Relaxed structures from a DFT study of B on Ga's site at the intrinsic stacking fault on (111) in GaN (F-43m)

They can include metastable forms and reference structures, such as a clean host or a free molecule. Learned potentials proposed many of the starting structures, and made any amorphous part.

A guest at one site (BGa95N96), relaxed in r2SCAN:
192
Lattice="9.543 -5.5097 0 0 11.0193 0 0 0 20.7713" pbc="T T T"
Ga 4.77 -2.754 0.003
Ga 6.361 0.001 0.003
Ga 7.954 2.755 0.003
Ga 0 5.508 0.003
Ga 3.181 5.508 0.003
Ga 6.364 5.511 0.003
N 4.772 -2.755 1.957
N 7.95 -2.754 1.951
N 0 0 1.95
N 3.181 0 1.95
N 6.363 -0.001 1.957
N 1.591 2.755 1.95
N 4.774 2.756 1.951
N 7.952 2.755 1.957
N 0.001 5.51 1.957
N 3.181 5.51 1.957
N 6.362 5.509 1.957
N 1.591 8.262 1.951
Ga 6.364 -3.674 2.608
Ga 9.541 -3.672 2.598
Ga 4.771 -0.918 2.605
Ga 7.954 -0.919 2.608
Ga 3.183 1.838 2.598
Ga 6.361 1.835 2.608
Ga 1.591 4.59 2.605
Ga 4.77 4.591 2.608
Ga 7.954 4.592 2.605
Ga 0 7.348 2.608
Ga 3.182 7.348 2.608
Ga 1.591 10.099 2.598
N 9.541 -3.672 4.549
N 3.183 1.838 4.549
N 1.591 10.099 4.549
N 4.772 -0.918 4.558
N 7.959 -0.92 4.563
N 6.357 1.832 4.563
N 1.591 4.591 4.558
N 4.766 4.589 4.563
N 7.953 4.591 4.558
N 6.367 7.342 4.563
N -0.001 7.352 4.563
N 3.182 7.352 4.563
Ga 7.962 -4.595 5.216
Ga 3.18 -1.827 5.216
Ga 6.364 -1.837 5.205
Ga 1.591 0.918 5.184
Ga 4.763 0.915 5.216
Ga 7.953 0.918 5.21
Ga 0.008 3.667 5.216
Ga 3.174 3.667 5.216
Ga 6.361 3.672 5.205
Ga 1.591 6.429 5.205
Ga 4.772 6.428 5.21
Ga 0.002 9.192 5.216
N 1.591 0.918 7.115
N 7.975 -4.598 7.175
N 3.175 -1.814 7.175
N 6.361 -1.836 7.154
N 4.749 0.912 7.175
N 7.953 0.918 7.164
N 0.017 3.657 7.175
N 3.165 3.657 7.175
N 6.364 3.674 7.154
N 1.591 6.426 7.154
N 4.772 6.428 7.164
N 0.006 9.205 7.175
Ga 7.95 -2.754 7.802
Ga 4.764 -2.746 7.806
Ga 6.351 0.003 7.806
Ga 4.774 2.756 7.802
Ga 7.961 2.763 7.806
Ga 0.004 5.498 7.806
Ga 3.178 5.498 7.806
Ga 6.374 5.512 7.806
Ga 1.591 8.262 7.802
Ga 0.048 0.027 7.851
Ga 3.134 0.027 7.851
Ga 1.591 2.7 7.851
N 7.941 -2.748 9.744
N 4.784 2.762 9.744
N 1.591 8.25 9.744
N 4.737 -2.725 9.752
N 6.318 0.015 9.753
N 0.229 0.132 9.832
N 2.953 0.132 9.832
N 1.591 2.491 9.832
N 7.988 2.785 9.753
N 0.009 5.464 9.752
N 3.173 5.464 9.752
N 6.406 5.525 9.753
Ga 8.025 -4.574 10.392
Ga 3.13 -1.783 10.392
Ga 6.35 -1.83 10.393
B 1.591 0.918 10.389
Ga 4.699 0.935 10.392
Ga 7.953 0.918 10.385
Ga 0.022 3.602 10.392
Ga 3.16 3.602 10.392
Ga 6.375 3.68 10.393
Ga 1.591 6.414 10.393
Ga 4.772 6.428 10.385
Ga 0.052 9.237 10.392
N 1.591 0.918 12.055
N 7.958 -4.585 12.331
N 6.357 -1.834 12.337
N 9.54 -1.844 12.331
N 4.767 0.924 12.331
N 7.953 0.918 12.33
N 3.184 3.665 12.331
N 6.367 3.676 12.337
N 1.591 6.422 12.337
N 4.772 6.428 12.33
N 0.008 9.184 12.331
N 3.173 9.184 12.331
Ga 0.033 0.019 12.903
Ga 3.148 0.019 12.903
Ga 1.591 2.716 12.903
Ga 7.948 -2.752 12.98
Ga 6.356 0.005 12.972
Ga 9.542 -0.008 12.972
Ga 4.777 2.758 12.98
Ga 7.961 2.757 12.972
Ga 3.183 5.501 12.972
Ga 6.369 5.515 12.972
Ga 1.591 8.258 12.98
Ga 4.764 8.267 12.972
N 7.948 -2.752 14.927
N 0.019 0.011 14.872
N 3.163 0.011 14.872
N 6.358 0.005 14.923
N 9.541 -0.006 14.923
N 1.591 2.733 14.872
N 4.776 2.757 14.927
N 7.959 2.756 14.923
N 3.183 5.504 14.923
N 6.366 5.514 14.923
N 1.591 8.259 14.927
N 4.765 8.265 14.923
Ga 4.756 -0.91 15.549
Ga 1.591 4.574 15.549
Ga 7.968 4.6 15.549
Ga 6.358 -3.669 15.574
Ga 1.591 -0.916 15.553
Ga 7.947 -0.917 15.574
Ga 0.002 1.835 15.553
Ga 3.179 1.835 15.553
Ga 6.367 1.84 15.574
Ga 4.777 4.593 15.574
Ga 0.002 7.34 15.574
Ga 3.18 7.34 15.574
N 6.36 -3.671 17.524
N 1.591 -0.917 17.508
N 4.764 -0.914 17.507
N 7.949 -0.917 17.524
N 0.002 1.836 17.508
N 3.18 1.836 17.508
N 6.365 1.839 17.524
N 1.591 4.582 17.507
N 4.775 4.592 17.524
N 7.961 4.596 17.507
N 0.001 7.343 17.524
N 3.181 7.343 17.524
Ga 7.954 -4.589 18.165
Ga 6.355 -1.832 18.167
Ga 9.542 -1.839 18.165
Ga 1.591 0.918 18.162
Ga 4.771 0.92 18.165
Ga 7.953 0.918 18.175
Ga 3.183 3.671 18.165
Ga 6.37 3.677 18.167
Ga 1.591 6.419 18.167
Ga 4.772 6.428 18.175
Ga 0.003 9.183 18.165
Ga 3.179 9.183 18.165
N 7.953 -4.591 20.119
N 3.18 -1.837 20.119
N 6.358 -1.834 20.12
N 1.591 0.918 20.116
N 4.772 0.919 20.119
N 7.953 0.918 20.127
N 0 3.672 20.119
N 3.182 3.672 20.119
N 6.366 3.675 20.12
N 1.591 6.423 20.12
N 4.772 6.428 20.127
N 0.001 9.182 20.119
Ga 7.95 -2.753 20.769
Ga 0.001 0 20.768
Ga 3.181 0 20.768
Ga 1.591 2.754 20.768
Ga 4.775 2.756 20.769
Ga 1.591 8.261 20.769

A guest at one site (BGa95N96), relaxed in r2SCAN:
192
Lattice="9.543 -5.5097 0 0 11.0193 0 0 0 20.7713" pbc="T T T"
Ga 4.777 -2.758 0.01
Ga 7.953 -2.755 0.009
Ga 0 0 0.008
Ga 3.182 0 0.009
Ga 6.362 0 0.001
Ga 1.591 2.755 0.009
Ga 4.767 2.752 0.01
Ga 7.953 2.754 0.009
Ga 0 5.515 0.01
Ga 3.181 5.51 0.001
Ga 6.362 5.509 0.009
Ga 1.591 8.264 0.009
N 4.785 -2.762 1.966
N 7.955 -2.753 1.963
N 0 0 1.961
N 3.182 -0.003 1.963
N 6.362 0 1.952
N 4.759 2.747 1.966
N 1.589 2.757 1.963
N 7.95 2.755 1.963
N 0 5.524 1.966
N 3.181 5.509 1.952
N 6.362 5.507 1.963
N 1.594 8.265 1.963
Ga 6.377 -3.682 2.627
Ga 1.591 -0.918 2.613
Ga 4.777 -0.922 2.605
Ga 7.954 -0.912 2.605
Ga 0 1.836 2.613
Ga 3.167 1.828 2.627
Ga 6.356 1.834 2.605
Ga 1.59 4.598 2.605
Ga 4.767 4.587 2.605
Ga 7.953 4.591 2.613
Ga 3.187 7.343 2.605
Ga 0 7.363 2.627
N 6.398 -3.694 4.593
N 1.595 -0.921 4.563
N 4.783 -0.928 4.555
N 7.955 -0.904 4.555
N 0 1.841 4.563
N 3.146 1.816 4.593
N 6.349 1.831 4.555
N 1.589 4.606 4.555
N 4.761 4.582 4.555
N 7.949 4.589 4.563
N 3.195 7.341 4.555
N 0 7.387 4.592
Ga 3.19 -1.842 5.196
Ga 6.378 -1.843 5.207
Ga 4.758 0.908 5.207
Ga 7.951 0.935 5.207
Ga 0 3.683 5.196
Ga 3.166 3.666 5.207
Ga 6.354 3.668 5.196
Ga 1.593 6.445 5.207
Ga 4.786 6.418 5.207
Ga 7.999 -4.618 5.262
Ga 1.545 0.891 5.262
Ga 0 9.236 5.262
N 3.192 -1.843 7.141
N 0 3.685 7.141
N 6.352 3.667 7.141
N 8.18 -4.723 7.243
N 6.4 -1.864 7.156
N 1.364 0.787 7.243
N 4.729 0.9 7.156
N 7.958 0.964 7.156
N 3.144 3.645 7.156
N 4.815 6.409 7.156
N 1.586 6.474 7.156
N 0 9.445 7.243
Ga 4.785 -2.763 7.793
Ga 8.005 -2.809 7.799
B 0.001 0 7.799
Ga 3.109 -0.018 7.8
Ga 6.363 0 7.794
Ga 1.539 2.701 7.8
Ga 4.759 2.747 7.793
Ga 7.974 2.827 7.799
Ga 0.001 5.525 7.793
Ga 3.182 5.51 7.794
Ga 6.435 5.492 7.799
Ga 1.57 8.336 7.799
N 0.001 0 9.466
N 4.776 -2.757 9.738
N 7.96 -2.756 9.738
N 3.177 -0.005 9.738
N 6.362 0 9.738
N 1.584 2.754 9.738
N 4.768 2.753 9.738
N 7.951 2.761 9.738
N 0 5.514 9.738
N 3.181 5.51 9.738
N 6.367 5.504 9.738
N 1.593 8.271 9.738
Ga 7.986 -4.611 10.314
Ga 1.558 0.899 10.314
Ga 0 9.221 10.314
Ga 3.186 -1.839 10.385
Ga 6.368 -1.84 10.379
Ga 4.766 0.915 10.379
Ga 7.954 0.925 10.379
Ga 0 3.679 10.385
Ga 3.176 3.669 10.379
Ga 6.358 3.67 10.385
Ga 1.59 6.434 10.379
Ga 4.778 6.425 10.379
N 7.969 -4.601 12.282
N 3.184 -1.838 12.329
N 6.365 -1.839 12.328
N 1.575 0.909 12.282
N 4.769 0.917 12.328
N 7.953 0.921 12.328
N 0 3.676 12.329
N 3.179 3.671 12.328
N 6.36 3.671 12.329
N 1.59 6.431 12.328
N 4.775 6.427 12.328
N 0 9.201 12.282
Ga 4.773 -2.756 12.975
Ga 7.956 -2.765 12.957
Ga 0 0 12.968
Ga 3.171 0.002 12.957
Ga 6.362 0 12.973
Ga 1.588 2.745 12.957
Ga 4.77 2.754 12.975
Ga 7.96 2.762 12.957
Ga 0 5.511 12.975
Ga 3.181 5.51 12.973
Ga 6.373 5.512 12.957
Ga 1.584 8.272 12.957
N 4.771 -2.754 14.925
N 7.953 -2.76 14.914
N 0 0 14.918
N 3.177 0.002 14.914
N 6.362 0 14.924
N 1.591 2.749 14.914
N 4.773 2.755 14.925
N 7.957 2.758 14.914
N 0 5.508 14.925
N 3.181 5.509 14.924
N 6.367 5.512 14.914
N 1.586 8.267 14.914
Ga 6.363 -3.673 15.57
Ga 1.591 -0.918 15.571
Ga 4.768 -0.916 15.57
Ga 7.953 -0.923 15.57
Ga 0 1.836 15.571
Ga 3.181 1.836 15.57
Ga 6.366 1.838 15.57
Ga 1.591 4.587 15.57
Ga 4.775 4.594 15.57
Ga 7.953 4.591 15.571
Ga 0 7.346 15.57
Ga 3.178 7.348 15.57
N 6.363 -3.674 17.523
N 1.591 -0.919 17.525
N 4.77 -0.918 17.523
N 7.953 -0.92 17.523
N 0 1.837 17.525
N 3.181 1.836 17.523
N 6.364 1.837 17.523
N 1.591 4.589 17.523
N 4.773 4.592 17.523
N 7.953 4.591 17.525
N 0 7.347 17.523
N 3.18 7.347 17.523
Ga 7.953 -4.591 18.176
Ga 3.182 -1.837 18.177
Ga 6.362 -1.837 18.173
Ga 1.591 0.918 18.176
Ga 4.772 0.919 18.173
Ga 7.954 0.918 18.173
Ga 0 3.673 18.177
Ga 3.182 3.673 18.173
Ga 6.362 3.673 18.177
Ga 1.59 6.427 18.173
Ga 4.772 6.429 18.173
Ga 0 9.182 18.176
N 7.953 -4.591 20.129
N 3.184 -1.838 20.132
N 6.363 -1.837 20.126
N 1.591 0.918 20.129
N 4.771 0.918 20.126
N 7.953 0.919 20.126
N 0 3.676 20.132
N 3.18 3.672 20.126
N 6.36 3.671 20.132
N 1.591 6.429 20.126
N 4.773 6.427 20.126
N 0 9.183 20.129

A guest at one site (BGa95N96), relaxed in r2SCAN:
192
Lattice="9.543 -5.5097 0 0 11.0193 0 0 0 20.7713" pbc="T T T"
Ga 6.363 0 0.002
Ga 3.182 5.509 0.002
N 4.768 -2.752 1.946
N 7.952 -2.756 1.944
N 0.001 0 1.942
N 3.182 0.001 1.944
N 1.592 2.754 1.944
N 4.777 2.757 1.946
N 7.954 2.754 1.944
N 0.001 5.504 1.946
N 6.363 5.51 1.944
N 1.59 8.264 1.944
N 6.363 0 1.954
N 3.182 5.509 1.954
Ga 6.36 -3.672 2.594
Ga 1.591 -0.919 2.594
Ga 4.77 -0.918 2.601
Ga 7.953 -0.921 2.601
Ga 0.001 1.836 2.594
Ga 3.185 1.838 2.594
Ga 6.364 1.837 2.601
Ga 1.591 4.589 2.601
Ga 4.774 4.592 2.601
Ga 7.953 4.591 2.594
Ga 0.001 7.342 2.594
Ga 3.18 7.347 2.601
N 6.36 -3.672 4.547
N 1.592 -0.919 4.546
N 0.001 1.837 4.546
N 3.185 1.838 4.547
N 7.953 4.591 4.546
N 0.001 7.343 4.547
N 4.771 -0.919 4.555
N 7.954 -0.919 4.555
N 6.363 1.837 4.555
N 1.59 4.591 4.555
N 4.773 4.591 4.555
N 3.182 7.347 4.555
Ga 7.951 -4.59 5.193
Ga 3.179 -1.835 5.207
Ga 6.363 -1.837 5.205
Ga 1.593 0.919 5.193
Ga 4.771 0.918 5.205
Ga 7.953 0.919 5.205
Ga 0.001 3.67 5.207
Ga 3.181 3.672 5.205
Ga 6.365 3.674 5.207
Ga 1.591 6.429 5.205
Ga 4.773 6.427 5.205
Ga 0.001 9.18 5.193
N 7.952 -4.591 7.142
N 1.592 0.919 7.142
N 0.001 9.181 7.142
N 3.177 -1.834 7.162
N 6.366 -1.839 7.159
N 4.769 0.916 7.159
N 7.953 0.922 7.159
N 0.001 3.668 7.162
N 3.178 3.671 7.159
N 6.367 3.675 7.162
N 1.591 6.432 7.159
N 4.776 6.426 7.159
Ga 4.771 -2.754 7.804
Ga 7.954 -2.766 7.815
Ga 0.001 0 7.78
Ga 3.172 0.004 7.815
Ga 6.363 0 7.808
Ga 1.59 2.744 7.815
Ga 4.773 2.755 7.804
Ga 7.962 2.761 7.815
Ga 0.001 5.508 7.804
Ga 3.182 5.509 7.808
Ga 6.372 5.514 7.815
Ga 1.582 8.27 7.815
N 0.001 0 9.709
N 4.771 -2.755 9.752
N 7.958 -2.779 9.772
N 3.159 0.007 9.772
N 6.363 0 9.76
N 1.586 2.731 9.772
N 4.773 2.755 9.752
N 7.971 2.771 9.772
N 0.001 5.509 9.752
N 3.182 5.509 9.76
N 6.386 5.517 9.772
N 1.573 8.28 9.772
Ga 8.001 -4.619 10.445
Ga 3.182 -1.837 10.399
Ga 6.37 -1.845 10.399
Ga 1.543 0.89 10.445
Ga 4.761 0.916 10.399
Ga 7.957 0.928 10.399
Ga 0.001 3.673 10.399
Ga 3.175 3.664 10.399
Ga 6.362 3.673 10.399
Ga 1.587 6.438 10.399
Ga 4.783 6.426 10.399
Ga 0.001 9.238 10.445
N 6.395 -1.867 12.346
N 3.188 -1.841 12.343
N 4.73 0.905 12.346
N 7.962 0.961 12.346
N 3.149 3.643 12.346
N 0 3.681 12.343
N 6.356 3.669 12.343
N 4.814 6.414 12.346
N 1.581 6.471 12.346
N 8.182 -4.724 12.425
N 1.362 0.786 12.425
N 0 9.447 12.425
Ga 4.78 -2.76 12.986
Ga 7.997 -2.814 12.985
B 0.001 0 12.982
Ga 3.108 -0.009 12.985
Ga 6.362 0 12.978
Ga 1.547 2.696 12.985
Ga 4.764 2.75 12.986
Ga 7.982 2.822 12.985
Ga 0 5.519 12.986
Ga 3.181 5.509 12.978
Ga 6.435 5.5 12.985
Ga 1.562 8.332 12.985
N 0 0 14.644
N 4.769 -2.753 14.932
N 7.951 -2.762 14.926
N 3.176 0.005 14.926
N 6.363 0 14.924
N 1.593 2.747 14.926
N 4.776 2.757 14.932
N 7.961 2.756 14.926
N 0.001 5.505 14.932
N 3.182 5.509 14.924
N 6.368 5.515 14.926
N 1.584 8.266 14.926
Ga 1.558 -0.899 15.501
Ga 0.001 1.798 15.501
Ga 7.986 4.61 15.501
Ga 6.359 -3.671 15.576
Ga 4.766 -0.914 15.569
Ga 7.952 -0.926 15.57
Ga 3.185 1.838 15.576
Ga 6.37 1.839 15.57
Ga 1.592 4.584 15.57
Ga 4.778 4.596 15.57
Ga 0.001 7.342 15.576
Ga 3.175 7.349 15.569
N 6.359 -3.671 17.524
N 1.572 -0.908 17.469
N 4.768 -0.914 17.52
N 7.951 -0.924 17.52
N 0.001 1.814 17.469
N 3.186 1.839 17.524
N 6.369 1.837 17.52
N 1.593 4.585 17.52
N 4.776 4.596 17.52
N 7.972 4.602 17.469
N 0.001 7.341 17.524
N 3.175 7.347 17.52
Ga 3.166 -1.828 18.146
Ga 0.001 3.655 18.146
Ga 6.378 3.682 18.146
Ga 7.955 -4.593 18.15
Ga 6.357 -1.835 18.17
Ga 1.589 0.917 18.15
Ga 4.776 0.922 18.17
Ga 7.955 0.912 18.17
Ga 3.187 3.674 18.17
Ga 1.59 6.422 18.17
Ga 4.768 6.432 18.17
Ga 0.001 9.185 18.15
N 7.954 -4.592 20.105
N 3.173 -1.832 20.103
N 6.359 -1.836 20.121
N 1.59 0.917 20.105
N 4.775 0.92 20.121
N 7.954 0.914 20.121
N 0.001 3.663 20.103
N 3.185 3.674 20.121
N 6.371 3.678 20.103
N 1.591 6.424 20.121
N 4.769 6.43 20.121
N 0.001 9.184 20.105
Ga 4.765 -2.751 20.764
Ga 7.952 -2.757 20.762
Ga 0.001 0 20.76
Ga 3.181 0.002 20.762
Ga 1.593 2.753 20.762
Ga 4.78 2.759 20.764
Ga 7.956 2.754 20.762
Ga 0.001 5.501 20.764
Ga 6.364 5.512 20.762
Ga 1.589 8.264 20.762

A guest at one site (BGa95N96), relaxed in r2SCAN:
192
Lattice="9.543 -5.5097 0 0 11.0193 0 0 0 20.7713" pbc="T T T"
Ga 4.778 -2.757 0.008
Ga 7.968 -2.763 0.03
Ga 0 0.001 0.016
Ga 3.181 0.001 0.016
Ga 6.367 -0.003 0.008
Ga 4.757 2.747 0.03
Ga 1.591 2.755 0.016
Ga 7.947 2.753 0.008
Ga 0.001 5.517 0.008
Ga 3.18 5.517 0.008
Ga 6.357 5.506 0.008
Ga 1.591 8.282 0.03
N 4.785 -2.759 1.959
N 7.989 -2.775 1.996
N 3.185 -0.002 1.965
N 6.373 -0.009 1.959
N 4.735 2.735 1.996
N 1.591 2.76 1.965
N 7.939 2.751 1.959
N 0.003 5.524 1.959
N 3.178 5.524 1.959
N 6.351 5.501 1.959
N 9.539 5.508 1.965
N 1.591 8.307 1.996
Ga 4.779 -0.922 2.602
Ga 7.968 -0.924 2.61
Ga 6.349 1.827 2.61
Ga 9.541 1.854 2.61
Ga 1.591 4.601 2.602
Ga 4.756 4.585 2.61
Ga 7.945 4.588 2.602
Ga 6.376 7.337 2.61
Ga 3.183 7.363 2.61
Ga 1.591 -0.863 2.664
Ga 0.047 1.81 2.664
Ga 3.134 1.81 2.664
N 4.778 -0.922 4.548
N 1.591 4.6 4.548
N 7.946 4.588 4.548
N 6.404 -3.689 4.558
N 7.988 -0.945 4.558
N 1.591 -0.655 4.646
N 0.228 1.706 4.646
N 2.954 1.706 4.646
N 6.321 1.82 4.558
N 4.736 4.564 4.558
N 0.006 7.391 4.558
N 3.175 7.391 4.558
Ga 8.026 -4.602 5.201
Ga 3.154 -1.767 5.201
Ga 6.372 -1.842 5.195
B 1.591 0.919 5.201
Ga 4.698 0.908 5.201
Ga 7.953 0.919 5.196
Ga 0.047 3.615 5.201
Ga 3.135 3.615 5.201
Ga 6.352 3.668 5.195
Ga 1.591 6.44 5.195
Ga 4.772 6.429 5.196
Ga 0.028 9.253 5.201
N 1.591 0.919 6.865
N 7.957 -4.588 7.141
N 3.176 -1.834 7.141
N 6.36 -1.835 7.141
N 4.767 0.922 7.141
N 7.953 0.919 7.141
N 0 3.668 7.141
N 3.182 3.668 7.141
N 6.364 3.675 7.141
N 1.591 6.426 7.141
N 4.772 6.429 7.141
N 0.005 9.186 7.141
Ga 0.033 0.02 7.722
Ga 3.148 0.02 7.722
Ga 1.591 2.717 7.722
Ga 4.768 -2.751 7.785
Ga 7.95 -2.753 7.788
Ga 6.357 0.002 7.785
Ga 4.774 2.757 7.788
Ga 7.957 2.759 7.785
Ga 0.001 5.505 7.785
Ga 3.18 5.505 7.785
Ga 6.367 5.512 7.785
Ga 1.591 8.262 7.788
N 4.77 -2.753 9.733
N 7.951 -2.753 9.733
N 0.017 0.01 9.688
N 3.164 0.01 9.688
N 6.36 0.001 9.733
N 1.591 2.736 9.688
N 4.774 2.757 9.733
N 7.955 2.757 9.733
N 0.001 5.508 9.733
N 3.181 5.508 9.733
N 6.365 5.511 9.733
N 1.591 8.263 9.733
Ga 7.963 -4.593 10.364
Ga 3.178 -1.826 10.364
Ga 6.361 -1.835 10.381
Ga 1.591 0.919 10.377
Ga 4.761 0.917 10.364
Ga 7.953 0.919 10.381
Ga 0.007 3.666 10.364
Ga 3.174 3.666 10.364
Ga 6.363 3.674 10.381
Ga 1.591 6.428 10.381
Ga 4.772 6.429 10.381
Ga 0.003 9.193 10.364
N 7.957 -4.594 12.319
N 3.181 -1.831 12.319
N 6.363 -1.837 12.33
N 1.591 0.919 12.326
N 4.767 0.916 12.319
N 7.953 0.919 12.33
N 0.005 3.671 12.319
N 3.176 3.671 12.319
N 6.361 3.673 12.33
N 1.591 6.43 12.33
N 4.772 6.428 12.33
N 0 9.189 12.319
Ga 4.77 -2.752 12.973
Ga 7.956 -2.756 12.969
Ga 0 0.001 12.977
Ga 3.181 0.001 12.977
Ga 6.36 0.001 12.973
Ga 1.591 2.755 12.977
Ga 4.768 2.754 12.969
Ga 7.954 2.757 12.973
Ga 0.001 5.508 12.973
Ga 3.18 5.508 12.973
Ga 6.365 5.511 12.973
Ga 1.591 8.269 12.969
N 4.771 -2.753 14.927
N 7.954 -2.755 14.923
N 0 0 14.929
N 3.181 0 14.929
N 6.361 0.001 14.927
N 1.591 2.756 14.929
N 4.77 2.755 14.923
N 7.953 2.756 14.927
N 0 5.509 14.927
N 3.181 5.509 14.927
N 6.363 5.511 14.927
N 1.591 8.267 14.923
Ga 6.363 -3.672 15.575
Ga 1.591 -0.918 15.58
Ga 4.772 -0.918 15.581
Ga 7.952 -0.919 15.575
Ga 0 1.837 15.58
Ga 3.182 1.837 15.58
Ga 6.362 1.838 15.575
Ga 1.591 4.593 15.581
Ga 4.772 4.591 15.575
Ga 7.952 4.592 15.581
Ga 0.001 7.347 15.575
Ga 3.18 7.347 15.575
N 6.363 -3.673 17.528
N 1.591 -0.918 17.533
N 4.774 -0.919 17.535
N 7.954 -0.919 17.528
N 0 1.837 17.533
N 3.181 1.837 17.533
N 6.361 1.837 17.528
N 1.591 4.595 17.535
N 4.771 4.591 17.528
N 7.95 4.59 17.535
N 0 7.348 17.528
N 3.181 7.348 17.528
Ga 7.952 -4.591 18.184
Ga 3.182 -1.836 18.184
Ga 6.367 -1.839 18.185
Ga 1.591 0.919 18.183
Ga 4.772 0.919 18.184
Ga 7.953 0.919 18.175
Ga 0 3.674 18.184
Ga 3.181 3.674 18.184
Ga 6.357 3.671 18.185
Ga 1.591 6.434 18.185
Ga 4.772 6.429 18.175
Ga 0 9.183 18.184
N 3.184 -1.835 20.137
N 6.375 -1.843 20.14
N 1.591 0.919 20.136
N 4.773 0.916 20.137
N 7.953 0.919 20.126
N 0.002 3.676 20.137
N 3.179 3.676 20.137
N 6.349 3.666 20.14
N 9.54 3.674 20.137
N 1.591 6.443 20.14
N 4.772 6.429 20.126
N 7.952 6.426 20.137
